Relaxed structures from a DFT study of the reaction N-H* + Hf(OMe)4 → N-Hf(OMe)3* + MeOH (first ligand exchange) on β-Si3N4(0001) with 6.0 NH2 and 6.0 NH per nm²

They can include metastable forms and reference structures, such as a clean host or a free molecule. Learned potentials proposed many of the starting structures, and made any amorphous part.

A slab (C3H53HfN69O3Si45), relaxed in r2SCAN+rVV10 with the first 60 atoms held:
174
Lattice="13.1581 0 0 -6.5791 11.3953 0 0 0 27.5" pbc="T T F"
H 10.907 0.976 6
H 6.859 1.361 6
H 1.971 1.461 6
H 4.328 4.775 6
H 0.28 5.159 6
H 8.55 5.26 6
H -2.251 8.573 6
H 6.859 8.958 6
H 1.971 9.058 6
H 4.546 1.866 6.36
H -0.657 2.727 6.36
H 9.269 3.005 6.359
H -2.033 5.664 6.36
H 5.922 6.525 6.36
H 2.689 6.803 6.359
H 4.546 9.463 6.36
H -0.657 10.323 6.36
H -3.89 10.602 6.359
N 8.772 0 7.197
Si 10.487 0.212 7.197
Si 7.731 1.379 7.197
Si 1.52 2.207 7.197
N -0.203 2.392 7.197
N 4.609 2.426 7.197
N 8.752 2.779 7.197
N 2.193 3.798 7.197
Si 3.908 4.011 7.197
Si 1.152 5.177 7.197
Si 8.099 6.006 7.197
N -1.97 6.225 7.197
N 6.376 6.191 7.197
N 2.173 6.577 7.197
N -4.386 7.597 7.197
Si -2.672 7.809 7.197
Si 7.731 8.975 7.197
Si 1.52 9.804 7.197
N -0.203 9.989 7.197
N 4.609 10.023 7.197
N -4.406 10.375 7.197
N 4.386 0 8.649
N 10.985 1.02 8.649
N 1.97 1.372 8.649
N 6.783 1.406 8.649
Si 5.059 1.591 8.649
Si -1.152 2.42 8.649
Si 9.251 3.586 8.649
N -2.193 3.799 8.649
N 4.406 4.818 8.649
N 0.203 5.205 8.649
N 8.549 5.171 8.649
Si -1.52 5.389 8.649
Si 5.427 6.218 8.649
Si 2.672 7.384 8.649
N 4.386 7.597 8.649
N -2.173 8.617 8.649
N 1.97 8.969 8.649
N 6.782 9.003 8.649
Si 5.059 9.188 8.649
Si -1.152 10.017 8.649
Si -3.908 11.183 8.649
N 8.772 0.003 10.117
Si 10.491 0.202 10.098
Si 7.736 1.389 10.098
Si 1.504 2.209 10.101
N -0.221 2.4 10.094
N 4.616 2.412 10.096
N 8.757 2.792 10.098
N 2.191 3.798 10.128
Si 3.912 3.996 10.101
Si 1.157 5.187 10.103
Si 8.086 6.005 10.101
N -1.96 6.215 10.099
N 6.361 6.186 10.096
N 2.187 6.583 10.093
N -4.384 7.594 10.121
Si -2.664 7.804 10.102
Si 7.742 8.983 10.097
Si 1.503 9.808 10.086
N -0.221 9.988 10.108
N 4.621 10.012 10.095
N -4.401 10.389 10.096
N 10.992 1.007 11.548
Si 2.68 7.397 11.547
N 2.01 8.981 11.515
Si 5.083 9.177 11.545
N 1.949 1.381 11.557
N 6.787 1.405 11.551
Si 5.068 1.578 11.556
Si -1.171 2.418 11.552
Si 9.235 3.598 11.566
N 4.409 4.793 11.558
N 0.216 5.222 11.561
N 8.525 5.171 11.557
Si -1.504 5.394 11.565
Si 5.419 6.194 11.558
N -2.191 8.617 11.556
N 6.8 9.007 11.55
Si -1.14 10.003 11.612
Si -3.907 11.203 11.551
N -2.194 11.393 11.648
N 10.955 3.807 11.66
N 4.398 7.589 11.653
N -0.174 2.424 12.936
N 6.413 6.191 12.948
N 2.173 6.546 12.944
Si 1.521 9.82 12.936
N 4.603 10.061 12.929
N -4.417 10.33 12.936
Si 10.492 0.228 13.009
Si 7.721 1.329 13.003
Si 1.518 2.218 13.015
N 4.557 2.438 12.951
N 8.723 2.721 12.951
Si 3.894 4.018 13.022
Si 1.144 5.176 13.027
Si 8.108 5.997 13.02
N -1.999 6.275 12.951
Si -2.711 7.823 12.992
Si 7.719 8.963 13.015
N -0.157 9.954 12.986
N 8.746 7.591 13.141
N 2.216 11.387 13.118
N 2.188 3.804 13.172
H 4.099 1.798 13.602
H 9.48 2.678 13.632
H -0.517 3.093 13.625
H 2.936 6.479 13.618
H 6.052 6.84 13.643
H -2.378 5.641 13.652
H 4.401 9.432 13.696
H -3.807 10.536 13.72
N 10.896 1.106 14.437
N 6.73 1.176 14.428
N 2.05 1.408 14.436
N 4.322 4.926 14.432
N 8.689 5.193 14.431
H 5.955 1.829 14.458
N 0.167 5.109 14.451
H 1.685 8.085 14.548
N -2.239 8.627 14.48
N 6.753 8.917 14.454
N 1.806 9.091 14.492
H 11.861 1.342 14.611
H 8.376 4.251 14.608
H 5.305 5.08 14.603
H 1.687 0.5 14.68
H -0.389 5.924 14.674
H 6.221 9.746 14.68
H -3.014 9.082 14.952
H -1.882 7.937 15.146
H 2.589 9.389 15.055
Hf -0.426 10.067 15.139
H 10.409 0.832 15.279
H 7.256 1.237 15.294
H 2.167 1.983 15.256
H 3.848 4.63 15.274
H 0.681 4.811 15.27
H 8.699 5.749 15.275
H 7.248 8.581 15.269
O -2.069 11.022 15.75
H 4.359 1.664 16.086
O -0.379 8.308 16.178
C 4.359 0.704 16.626
O 0.711 10.879 16.565
H 1.522 7.911 16.918
H 2.687 10.339 16.887
H 3.404 0.633 17.163
H 8.859 0.635 17.239
C 0.462 7.921 17.22
C 1.889 10.999 17.272
H 5.168 0.738 17.367
H 0.209 6.905 17.553
H 0.377 8.59 18.086
H 1.758 10.741 18.332

A slab (C3H53HfN69O3Si45), relaxed in r2SCAN+rVV10 with the first 60 atoms held:
174
Lattice="13.1581 0 0 -6.5791 11.3953 0 0 0 27.5" pbc="T T F"
H 10.907 0.976 6
H 6.859 1.361 6
H 1.971 1.461 6
H 4.328 4.775 6
H 0.28 5.159 6
H 8.55 5.26 6
H -2.251 8.573 6
H 6.859 8.958 6
H 1.971 9.058 6
H 4.546 1.866 6.36
H -0.657 2.727 6.36
H 9.269 3.005 6.359
H -2.033 5.664 6.36
H 5.922 6.525 6.36
H 2.689 6.803 6.359
H 4.546 9.463 6.36
H -0.657 10.323 6.36
H -3.89 10.602 6.359
N 8.772 0 7.197
Si 10.487 0.212 7.197
Si 7.731 1.379 7.197
Si 1.52 2.207 7.197
N -0.203 2.392 7.197
N 4.609 2.426 7.197
N 8.752 2.779 7.197
N 2.193 3.798 7.197
Si 3.908 4.011 7.197
Si 1.152 5.177 7.197
Si 8.099 6.006 7.197
N -1.97 6.225 7.197
N 6.376 6.191 7.197
N 2.173 6.577 7.197
N -4.386 7.597 7.197
Si -2.672 7.809 7.197
Si 7.731 8.975 7.197
Si 1.52 9.804 7.197
N -0.203 9.989 7.197
N 4.609 10.023 7.197
N -4.406 10.375 7.197
N 4.386 0 8.649
N 10.985 1.02 8.649
N 1.97 1.372 8.649
N 6.783 1.406 8.649
Si 5.059 1.591 8.649
Si -1.152 2.42 8.649
Si 9.251 3.586 8.649
N -2.193 3.799 8.649
N 4.406 4.818 8.649
N 0.203 5.205 8.649
N 8.549 5.171 8.649
Si -1.52 5.389 8.649
Si 5.427 6.218 8.649
Si 2.672 7.384 8.649
N 4.386 7.597 8.649
N -2.173 8.617 8.649
N 1.97 8.969 8.649
N 6.782 9.003 8.649
Si 5.059 9.188 8.649
Si -1.152 10.017 8.649
Si -3.908 11.183 8.649
N 8.772 0.003 10.117
Si 10.491 0.201 10.097
Si 7.736 1.389 10.098
Si 1.505 2.209 10.101
N -0.22 2.401 10.094
N 4.616 2.412 10.096
N 8.757 2.792 10.098
N 2.191 3.798 10.128
Si 3.912 3.997 10.101
Si 1.157 5.188 10.104
Si 8.086 6.005 10.101
N -1.96 6.215 10.099
N 6.361 6.186 10.096
N 2.186 6.584 10.094
N -4.384 7.594 10.121
Si -2.664 7.804 10.101
Si 7.742 8.983 10.097
Si 1.503 9.808 10.087
N -0.221 9.987 10.108
N 4.622 10.012 10.094
N -4.401 10.389 10.096
N 10.993 1.008 11.546
Si 2.68 7.398 11.548
N 2.01 8.981 11.517
N 6.8 9.007 11.55
Si 5.083 9.177 11.545
N 1.949 1.381 11.557
N 6.787 1.404 11.551
Si 5.067 1.578 11.556
Si -1.171 2.419 11.551
Si 9.234 3.598 11.567
N 4.41 4.792 11.559
N 0.216 5.222 11.562
N 8.524 5.171 11.557
Si -1.504 5.395 11.566
Si 5.419 6.194 11.558
N -2.191 8.617 11.556
Si -1.141 10.003 11.611
Si -3.908 11.203 11.551
N -2.195 11.393 11.648
N 10.954 3.807 11.66
N 4.398 7.589 11.653
N -0.174 2.427 12.935
N 6.412 6.191 12.948
N 2.172 6.548 12.946
Si 1.521 9.821 12.939
N 4.603 10.06 12.929
N -4.417 10.33 12.937
Si 10.494 0.228 13.007
Si 7.723 1.327 13.001
Si 1.518 2.22 13.015
N 4.555 2.436 12.951
N 8.722 2.721 12.953
Si 3.894 4.018 13.022
Si 1.145 5.177 13.028
Si 8.107 5.997 13.02
N -1.999 6.276 12.951
Si -2.712 7.824 12.992
Si 7.719 8.963 13.014
N -0.157 9.956 12.986
N 8.746 7.59 13.14
N 2.22 11.388 13.116
N 2.189 3.805 13.172
H 4.088 1.796 13.597
H 9.482 2.676 13.632
H -0.517 3.096 13.624
H 2.931 6.486 13.624
H 6.054 6.843 13.641
H -2.379 5.641 13.653
H 4.394 9.431 13.693
H -3.802 10.531 13.719
N 10.904 1.107 14.433
N 6.73 1.166 14.428
N 2.05 1.411 14.436
H 5.941 1.804 14.439
N 4.325 4.921 14.434
N 8.688 5.193 14.431
N 0.168 5.11 14.452
N -2.244 8.631 14.479
N 6.751 8.913 14.452
N 1.807 9.107 14.502
H 11.871 1.34 14.601
H 8.378 4.249 14.607
H 5.31 5.081 14.596
H 1.676 8.105 14.577
H 1.697 0.499 14.678
H -0.39 5.924 14.674
H 6.216 9.739 14.678
H -3.023 9.073 14.955
H -1.872 7.945 15.142
H 2.592 9.409 15.06
Hf -0.438 10.085 15.137
H 10.427 0.824 15.277
H 7.251 1.272 15.293
H 2.168 1.985 15.256
H 3.867 4.605 15.278
H 0.682 4.814 15.271
H 8.698 5.748 15.275
H 7.244 8.575 15.267
O -2.089 11.036 15.734
H 4.37 1.676 16.098
O -0.379 8.32 16.169
C 4.339 0.707 16.623
O 0.663 10.885 16.597
H 8.934 0.631 16.901
H 1.507 7.84 16.897
H 2.591 10.271 17.04
H 3.37 0.647 17.137
C 0.457 7.936 17.217
C 1.872 11.087 17.226
H 5.131 0.715 17.381
H 0.146 6.959 17.611
H 0.436 8.657 18.043
H 1.753 11.157 18.316

A slab (C3H53HfN69O3Si45), relaxed in r2SCAN+rVV10 with the first 60 atoms held:
174
Lattice="13.1581 0 0 -6.5791 11.3953 0 0 0 27.5" pbc="T T F"
H 10.907 0.976 6
H 6.859 1.361 6
H 1.971 1.461 6
H 4.328 4.775 6
H 0.28 5.159 6
H 8.55 5.26 6
H -2.251 8.573 6
H 6.859 8.958 6
H 1.971 9.058 6
H 4.546 1.866 6.36
H -0.657 2.727 6.36
H 9.269 3.005 6.359
H -2.033 5.664 6.36
H 5.922 6.525 6.36
H 2.689 6.803 6.359
H 4.546 9.463 6.36
H -0.657 10.323 6.36
H -3.89 10.602 6.359
N 8.772 0 7.197
Si 10.487 0.212 7.197
Si 7.731 1.379 7.197
Si 1.52 2.207 7.197
N -0.203 2.392 7.197
N 4.609 2.426 7.197
N 8.752 2.779 7.197
N 2.193 3.798 7.197
Si 3.908 4.011 7.197
Si 1.152 5.177 7.197
Si 8.099 6.006 7.197
N -1.97 6.225 7.197
N 6.376 6.191 7.197
N 2.173 6.577 7.197
N -4.386 7.597 7.197
Si -2.672 7.809 7.197
Si 7.731 8.975 7.197
Si 1.52 9.804 7.197
N -0.203 9.989 7.197
N 4.609 10.023 7.197
N -4.406 10.375 7.197
N 4.386 0 8.649
N 10.985 1.02 8.649
N 1.97 1.372 8.649
N 6.783 1.406 8.649
Si 5.059 1.591 8.649
Si -1.152 2.42 8.649
Si 9.251 3.586 8.649
N -2.193 3.799 8.649
N 4.406 4.818 8.649
N 0.203 5.205 8.649
N 8.549 5.171 8.649
Si -1.52 5.389 8.649
Si 5.427 6.218 8.649
Si 2.672 7.384 8.649
N 4.386 7.597 8.649
N -2.173 8.617 8.649
N 1.97 8.969 8.649
N 6.782 9.003 8.649
Si 5.059 9.188 8.649
Si -1.152 10.017 8.649
Si -3.908 11.183 8.649
N 8.772 0 10.115
Si 10.493 0.197 10.09
Si 7.739 1.389 10.098
Si 1.509 2.208 10.103
N -0.216 2.4 10.095
N 4.613 2.409 10.095
N 8.758 2.795 10.096
N 2.194 3.797 10.123
Si 3.914 3.998 10.105
Si 1.162 5.185 10.1
Si 8.086 6.01 10.098
N -1.96 6.213 10.096
N 6.361 6.186 10.097
N 2.182 6.587 10.094
N -4.385 7.6 10.124
Si -2.665 7.799 10.101
Si 7.733 8.986 10.1
Si 1.508 9.807 10.094
N -0.217 9.988 10.097
N 4.619 10.008 10.106
N -4.402 10.39 10.1
N 10.962 1.042 11.525
N 6.794 1.418 11.549
Si 9.251 3.609 11.549
Si 2.678 7.399 11.547
N 1.971 8.974 11.541
N 1.95 1.378 11.561
Si 5.074 1.581 11.554
Si -1.162 2.418 11.553
N 4.403 4.795 11.564
N 0.224 5.222 11.558
N 8.539 5.183 11.551
Si -1.494 5.394 11.558
Si 5.409 6.2 11.552
N 4.388 7.592 11.648
N -2.164 8.598 11.556
N 6.79 8.992 11.554
Si 5.063 9.198 11.604
Si -1.156 10 11.563
Si -3.918 11.199 11.565
N -2.189 3.81 11.657
N -2.194 11.386 11.66
Si 10.477 0.199 12.948
N 4.585 2.445 12.938
N 8.73 2.749 12.935
N 6.428 6.213 12.931
N -1.987 6.259 12.947
N 2.176 6.535 12.943
N -0.14 9.99 12.946
Si 7.718 1.371 13.012
Si 1.533 2.207 13.03
N -0.171 2.398 12.951
Si 3.901 4.001 13.039
Si 1.151 5.161 13.022
Si 8.121 6.004 13.015
Si -2.665 7.824 13.02
Si 7.739 8.938 12.987
Si 1.564 9.819 12.989
N 4.6 10.062 12.979
N -4.435 10.329 12.951
N 8.771 0.018 13.112
N -4.367 7.582 13.148
N 2.19 3.8 13.158
H 4.207 1.816 13.645
H -0.5 3.083 13.632
H -2.369 5.623 13.644
H 2.906 6.582 13.647
H -3.688 10.304 13.645
H -0.475 10.671 13.627
H 9.407 2.84 13.683
H 5.95 6.639 13.718
N 6.765 1.269 14.444
N 2.1 1.406 14.446
N 0.165 5.085 14.439
N 8.647 5.191 14.45
N -2.259 8.732 14.43
N 2.181 9.047 14.426
N 10.959 0.776 14.517
N 4.419 4.669 14.534
H 1.945 8.069 14.531
N 6.799 8.934 14.479
H 11.875 1.196 14.612
H 5.412 4.827 14.626
H -0.466 5.853 14.616
H -1.287 8.941 14.601
H 1.729 0.5 14.688
H 6.095 1.991 14.66
H 8.238 4.294 14.667
H 3.922 5.41 15.006
H 6.957 8.067 14.983
Hf 4.573 9.693 15.108
H 7.141 9.663 15.111
H 10.294 1.173 15.165
H 7.252 0.94 15.267
H 2.198 1.996 15.26
H 0.664 4.816 15.276
H 8.708 5.773 15.273
H -2.738 8.459 15.276
H 1.916 9.554 15.271
O 4.489 7.781 15.7
H 6.019 6.477 16.224
O 5.99 10.509 16.314
O 3.25 10.412 16.491
H -0.187 1.096 16.716
C 5.237 7.112 16.676
C 12.548 0.198 17.193
H 4.599 6.447 17.271
H 5.734 7.808 17.366
H 11.528 0.441 17.518
H 2.598 8.879 17.735
C 3.113 9.852 17.766
H 6.575 11.382 18.082
H 4.087 9.683 18.251
H 2.533 10.516 18.42

A slab (C3H53HfN69O3Si45), relaxed in r2SCAN+rVV10 with the first 60 atoms held:
174
Lattice="13.1581 0 0 -6.5791 11.3953 0 0 0 27.5" pbc="T T F"
H 10.907 0.976 6
H 6.859 1.361 6
H 1.971 1.461 6
H 4.328 4.775 6
H 0.28 5.159 6
H 8.55 5.26 6
H -2.251 8.573 6
H 6.859 8.958 6
H 1.971 9.058 6
H 4.546 1.866 6.36
H -0.657 2.727 6.36
H 9.268 3.005 6.359
H -2.033 5.664 6.36
H 5.922 6.525 6.36
H 2.69 6.803 6.359
H 4.546 9.463 6.36
H -0.657 10.323 6.36
H -3.89 10.602 6.359
N 8.772 0 7.197
Si 10.487 0.212 7.197
Si 7.731 1.378 7.197
Si 1.52 2.207 7.197
N -0.203 2.392 7.197
N 4.609 2.426 7.197
N 8.752 2.779 7.197
N 2.193 3.798 7.197
Si 3.908 4.011 7.197
Si 1.152 5.177 7.197
Si 8.099 6.006 7.197
N -1.97 6.225 7.197
N 6.376 6.19 7.197
N 2.173 6.577 7.197
N -4.386 7.597 7.197
Si -2.672 7.809 7.197
Si 7.731 8.975 7.197
Si 1.52 9.804 7.197
N -0.203 9.989 7.197
N 4.609 10.023 7.197
N -4.406 10.375 7.197
N 4.386 0 8.649
N 10.985 1.02 8.649
N 1.97 1.372 8.649
N 6.782 1.406 8.649
Si 5.059 1.591 8.649
Si -1.152 2.42 8.649
Si 9.251 3.586 8.649
N -2.193 3.798 8.649
N 4.406 4.818 8.649
N 0.203 5.205 8.649
N 8.549 5.171 8.649
Si -1.52 5.39 8.649
Si 5.427 6.218 8.649
Si 2.672 7.384 8.649
N 4.386 7.597 8.649
N -2.173 8.617 8.649
N 1.97 8.969 8.649
N 6.782 9.003 8.649
Si 5.059 9.188 8.649
Si -1.152 10.017 8.649
Si -3.908 11.183 8.649
N 8.772 0.002 10.115
Si 10.491 0.201 10.098
Si 7.736 1.388 10.098
Si 1.505 2.209 10.101
N -0.221 2.401 10.094
N 4.615 2.413 10.096
N 8.756 2.793 10.099
N 2.191 3.799 10.128
Si 3.912 3.997 10.101
Si 1.157 5.188 10.103
Si 8.086 6.005 10.102
N -1.962 6.215 10.1
N 6.36 6.186 10.096
N 2.187 6.583 10.094
N -4.384 7.595 10.123
Si -2.664 7.804 10.102
Si 7.741 8.983 10.098
Si 1.504 9.808 10.087
N -0.221 9.989 10.107
N 4.622 10.012 10.095
N -4.402 10.389 10.097
N 10.993 1.007 11.546
N 6.786 1.404 11.549
N 2.009 8.98 11.517
Si 5.082 9.179 11.548
N 1.95 1.381 11.556
Si 5.067 1.579 11.556
Si -1.171 2.418 11.552
Si 9.232 3.597 11.568
N 4.41 4.793 11.56
N 0.215 5.222 11.56
N 8.526 5.173 11.558
Si -1.505 5.393 11.566
Si 5.419 6.195 11.559
Si 2.679 7.397 11.55
N -2.189 8.617 11.557
N 6.801 9.009 11.552
Si -1.14 10.005 11.609
Si -3.907 11.203 11.552
N -2.195 11.394 11.647
N 10.953 3.806 11.662
N 4.397 7.59 11.656
N -0.174 2.42 12.936
N 6.414 6.195 12.949
N 2.168 6.547 12.949
Si 1.522 9.821 12.939
N 4.602 10.061 12.934
N -4.414 10.331 12.938
Si 10.49 0.23 13.007
Si 7.719 1.326 13
Si 1.517 2.218 13.014
N 4.56 2.438 12.952
N 8.715 2.723 12.953
Si 3.896 4.017 13.023
Si 1.144 5.173 13.025
Si 8.109 6 13.021
N -2 6.274 12.954
Si -2.707 7.825 12.993
Si 7.72 8.965 13.017
N -0.156 9.958 12.981
N 8.75 7.593 13.146
N 2.216 11.389 13.105
N 2.19 3.803 13.17
H 4.102 1.797 13.603
H 9.475 2.675 13.632
H -0.518 3.085 13.627
H -2.402 5.638 13.643
H 2.931 6.48 13.623
H 6.059 6.852 13.64
H 4.337 9.428 13.679
H -3.805 10.538 13.723
N 6.739 1.149 14.432
N 10.88 1.111 14.436
N 2.051 1.411 14.435
N 4.324 4.923 14.433
N 0.157 5.089 14.441
N 8.692 5.194 14.431
H 5.966 1.803 14.487
N -2.23 8.629 14.487
N 6.752 8.912 14.452
N 1.816 9.112 14.498
H 11.843 1.333 14.638
H 8.383 4.249 14.601
H 5.308 5.087 14.594
H -0.438 5.878 14.649
H 1.737 8.107 14.59
H 1.688 0.505 14.683
H 6.185 9.72 14.663
H -3.014 9.062 14.965
H -1.859 7.938 15.144
H 2.514 9.492 15.12
Hf -0.446 10.09 15.131
H 10.361 0.857 15.266
H 7.278 1.184 15.295
H 2.168 1.991 15.252
H 3.866 4.609 15.278
H 0.656 4.795 15.269
H 8.69 5.746 15.276
H 7.247 8.594 15.275
O -2.114 11.019 15.73
H 4.395 1.664 16.091
O -0.363 8.376 16.228
O 0.72 10.955 16.543
C 4.278 0.696 16.603
H 1.017 6.888 16.586
H 3.266 0.674 17.029
C 0.617 7.808 17.039
H 1.465 8.483 17.212
H 4.991 0.678 17.436
C 0.786 10.916 17.936
H 0.205 7.538 18.02
H 1.769 10.565 18.28
H 7.212 0.52 18.365
H 0.03 10.248 18.372

A slab (C3H53HfN69O3Si45), relaxed in r2SCAN+rVV10 with the first 60 atoms held:
174
Lattice="13.1581 0 0 -6.5791 11.3953 0 0 0 27.5" pbc="T T F"
H 10.907 0.976 6
H 6.859 1.361 6
H 1.971 1.461 6
H 4.328 4.775 6
H 0.28 5.159 6
H 8.55 5.26 6
H -2.251 8.573 6
H 6.859 8.958 6
H 1.971 9.058 6
H 4.546 1.866 6.36
H -0.657 2.727 6.36
H 9.268 3.005 6.359
H -2.033 5.664 6.36
H 5.922 6.525 6.36
H 2.69 6.803 6.359
H 4.546 9.463 6.36
H -0.657 10.323 6.36
H -3.89 10.602 6.359
N 8.772 0 7.197
Si 10.487 0.212 7.197
Si 7.731 1.378 7.197
Si 1.52 2.207 7.197
N -0.203 2.392 7.197
N 4.609 2.426 7.197
N 8.752 2.779 7.197
N 2.193 3.798 7.197
Si 3.908 4.011 7.197
Si 1.152 5.177 7.197
Si 8.099 6.006 7.197
N -1.97 6.225 7.197
N 6.376 6.19 7.197
N 2.173 6.577 7.197
N -4.386 7.597 7.197
Si -2.672 7.809 7.197
Si 7.731 8.975 7.197
Si 1.52 9.804 7.197
N -0.203 9.989 7.197
N 4.609 10.023 7.197
N -4.406 10.375 7.197
N 4.386 0 8.649
N 10.985 1.02 8.649
N 1.97 1.372 8.649
N 6.782 1.406 8.649
Si 5.059 1.591 8.649
Si -1.152 2.42 8.649
Si 9.251 3.586 8.649
N -2.193 3.798 8.649
N 4.406 4.818 8.649
N 0.203 5.205 8.649
N 8.549 5.171 8.649
Si -1.52 5.39 8.649
Si 5.427 6.218 8.649
Si 2.672 7.384 8.649
N 4.386 7.597 8.649
N -2.173 8.617 8.649
N 1.97 8.969 8.649
N 6.782 9.003 8.649
Si 5.059 9.188 8.649
Si -1.152 10.017 8.649
Si -3.908 11.183 8.649
N 8.773 0.001 10.133
Si 10.494 0.2 10.102
Si 7.738 1.39 10.103
Si 1.506 2.208 10.102
N -0.218 2.395 10.093
N 4.617 2.413 10.095
N 8.759 2.793 10.096
N 2.193 3.799 10.134
Si 3.915 3.998 10.103
Si 1.159 5.19 10.102
Si 8.085 6.006 10.102
N -1.963 6.212 10.095
N 6.36 6.189 10.095
N 2.18 6.591 10.095
N -4.386 7.597 10.133
Si -2.665 7.799 10.103
Si 7.737 8.987 10.102
Si 1.506 9.805 10.103
N -0.219 9.989 10.095
N 4.617 10.01 10.093
N -4.399 10.389 10.095
N 4.386 0 11.649
N 10.996 1.002 11.554
N 1.949 1.376 11.558
N 6.796 1.419 11.557
Si 5.076 1.586 11.557
Si -1.165 2.411 11.551
Si 9.244 3.6 11.558
N 4.413 4.8 11.558
N 0.215 5.22 11.557
N 8.53 5.174 11.559
Si -1.506 5.388 11.556
Si 5.416 6.207 11.556
Si 2.666 7.404 11.556
N 4.386 7.595 11.646
N -2.169 8.6 11.557
N 1.951 8.975 11.557
N 6.794 9.016 11.557
Si 5.073 9.182 11.554
Si -1.162 10.005 11.558
Si -3.912 11.198 11.557
N 10.963 3.8 11.65
N -0.153 2.451 12.934
N 4.554 2.45 12.937
N 8.754 2.718 12.94
N 6.421 6.22 12.94
N -2.021 6.251 12.939
N 2.175 6.525 12.936
N -0.156 10.015 12.938
N 4.555 10.042 12.932
N -4.405 10.322 12.939
Si 10.482 0.225 13.024
Si 7.718 1.355 13.026
Si 1.541 2.214 13.018
Si 3.9 4.027 13.021
Si 1.148 5.166 13.016
Si 8.116 6.009 13.02
Si -2.683 7.827 13.021
Si 7.721 8.962 13.02
Si 1.538 9.802 13.027
N 2.195 3.803 13.189
N -4.388 7.598 13.188
N 2.197 11.393 13.198
H 4.137 1.817 13.618
H 9.502 2.69 13.629
H -0.462 3.176 13.584
H -2.441 5.619 13.619
H 2.925 6.494 13.625
H 6.081 6.899 13.62
H 4.137 9.41 13.613
H -3.648 10.277 13.621
H -0.491 10.692 13.624
H 11.945 1.444 14.252
N 11.008 1.067 14.425
N 6.707 1.275 14.42
N 2.087 1.375 14.427
N 4.345 4.925 14.432
N 0.142 5.096 14.426
N 8.676 5.17 14.427
N -2.242 8.728 14.428
N 6.715 8.901 14.428
N 2.094 8.968 14.426
H 6.024 2.009 14.533
H -0.529 5.844 14.543
H 1.77 0.424 14.55
H 8.358 4.22 14.55
H 5.327 5.125 14.559
H 1.768 8.03 14.599
H -1.264 8.942 14.562
H 6.052 9.654 14.55
H 7.224 1.11 15.275
H 2.005 1.905 15.284
H 3.924 4.588 15.287
H 0.653 4.926 15.281
H 8.595 5.7 15.284
H -2.674 8.411 15.284
H 7.214 8.706 15.286
H 2.186 9.515 15.271
H 4.328 8.467 16.128
Hf 10.522 0.837 16.373
H 7.357 3.113 16.417
O 8.827 1.715 16.743
O 3.802 10.349 16.772
H 0.36 2.98 17.002
C 4.14 9.021 17.053
C 8.072 2.804 17.189
O 11.976 1.662 17.294
H 8.711 3.662 17.425
H 3.323 8.527 17.591
H 5.038 8.974 17.679
C -0.035 2.298 17.763
H 0.74 1.566 18.01
H 7.506 2.536 18.087
H -0.259 2.88 18.663
